Relaxed structures: Na3CaYS4

In Na3CaYS4, a fraction x of the Na atoms was replaced by Cu. Every composition used one cell of 9 atoms with 3 of these sites, and the atoms and the lattice relaxed.

Na3CaYS4 (P-43m), relaxed in r2SCAN (VASP):
{"group": "P-43m", "cell": {"a": 6.255}, "sites": [["Ca", "1a", 0, 0, 0], ["Na", "3d", 0, 0, 0.5], ["S", "4e", 0.2531, 0.2531, 0.7469], ["Y", "1b", 0.5, 0.5, 0.5]]}

Na2CuCaYS4 (P-42m), relaxed in PBEsol (VASP):
{"group": "P-42m", "cell": {"a": 6.162, "c": 5.839}, "sites": [["Ca", "1a", 0, 0, 0], ["Cu", "1c", 0, 0, 0.5], ["Na", "2e", 0, 0.5, 0], ["S", "4n", 0.2346, 0.2346, 0.7139], ["Y", "1b", 0.5, 0.5, 0.5]]}

NaCu2CaYS4 (P-42m), unstable to distortion according to a learned potential, relaxed in PBEsol (VASP):
{"group": "P-42m", "cell": {"a": 5.809, "c": 6.107}, "sites": [["Ca", "1a", 0, 0, 0], ["Cu", "2e", 0, 0.5, 0], ["Na", "1c", 0, 0, 0.5], ["S", "4n", 0.267, 0.267, 0.2137], ["Y", "1b", 0.5, 0.5, 0.5]]}

Cu3CaYS4 (P-43m), unstable to distortion according to a learned potential, relaxed in PBEsol (VASP):
{"group": "P-43m", "cell": {"a": 5.791}, "sites": [["Ca", "1a", 0, 0, 0], ["Cu", "3d", 0, 0, 0.5], ["S", "4e", 0.2462, 0.2462, 0.7538], ["Y", "1b", 0.5, 0.5, 0.5]]}
